Relaxed crystal structures

MgPd5Si (P4/mmm), relaxed in r2SCAN:
{"group": "P4/mmm", "cell": {"a": 3.953, "c": 6.835}, "sites": [["Pd", "1a", 0, 0, 0], ["Pd", "4i", 0, 0.5, 0.2933], ["Mg", "1c", 0.5, 0.5, 0], ["Si", "1b", 0, 0, 0.5]]}

Mg2Pd5Si (Pbam), relaxed in r2SCAN:
{"group": "Pbam", "cell": {"a": 5.433, "b": 10.541, "c": 4.081}, "sites": [["Si", "2a", 0, 0, 0], ["Mg", "4h", 0.3362, 0.1434, 0.5], ["Pd", "2c", 0, 0.5, 0], ["Pd", "4g", 0.0777, 0.2323, 0], ["Pd", "4h", 0.3217, 0.3995, 0.5]]}

Mg3Pd20Si6 (Fm-3m), relaxed in r2SCAN:
{"group": "Fm-3m", "cell": {"a": 12.059}, "sites": [["Mg", "4a", 0, 0, 0], ["Mg", "8c", 0.25, 0.25, 0.25], ["Pd", "32f", 0.3804, 0.3804, 0.3804], ["Pd", "48h", 0, 0.1707, 0.1707], ["Si", "24e", 0.2708, 0, 0]]}

Mg3Ni20Si6 (Fm-3m), relaxed in r2SCAN:
{"group": "Fm-3m", "cell": {"a": 11.116}, "sites": [["Mg", "4a", 0, 0, 0], ["Mg", "8c", 0.25, 0.25, 0.25], ["Ni", "32f", 0.3811, 0.3811, 0.3811], ["Ni", "48h", 0, 0.1752, 0.1752], ["Si", "24e", 0.2694, 0, 0]]}

Mg3Pd20Si6 (I4/mmm), relaxed in r2SCAN:
{"group": "I4/mmm", "cell": {"a": 3.977, "c": 56.754}, "sites": [["Mg", "2a", 0, 0, 0], ["Mg", "4e", 0, 0, 0.3354], ["Pd", "4e", 0, 0, 0.1649], ["Pd", "4d", 0, 0.5, 0.25], ["Pd", "8g", 0, 0.5, 0.0296], ["Pd", "8g", 0, 0.5, 0.0793], ["Pd", "8g", 0, 0.5, 0.1293], ["Pd", "8g", 0, 0.5, 0.2001], ["Si", "4e", 0, 0, 0.4466], ["Si", "4e", 0, 0, 0.1059], ["Si", "4e", 0, 0, 0.2237]]}

Mg3Pd20Si6 (F-43m), relaxed in r2SCAN:
{"group": "F-43m", "cell": {"a": 12.112}, "sites": [["Mg", "4a", 0, 0, 0], ["Mg", "4b", 0.5, 0.5, 0.5], ["Mg", "4c", 0.25, 0.25, 0.25], ["Pd", "16e", 0.3774, 0.3774, 0.3774], ["Pd", "16e", 0.6249, 0.6249, 0.6249], ["Pd", "48h", 0.1709, 0.1709, 0.0014], ["Si", "24f", 0.2669, 0, 0]]}
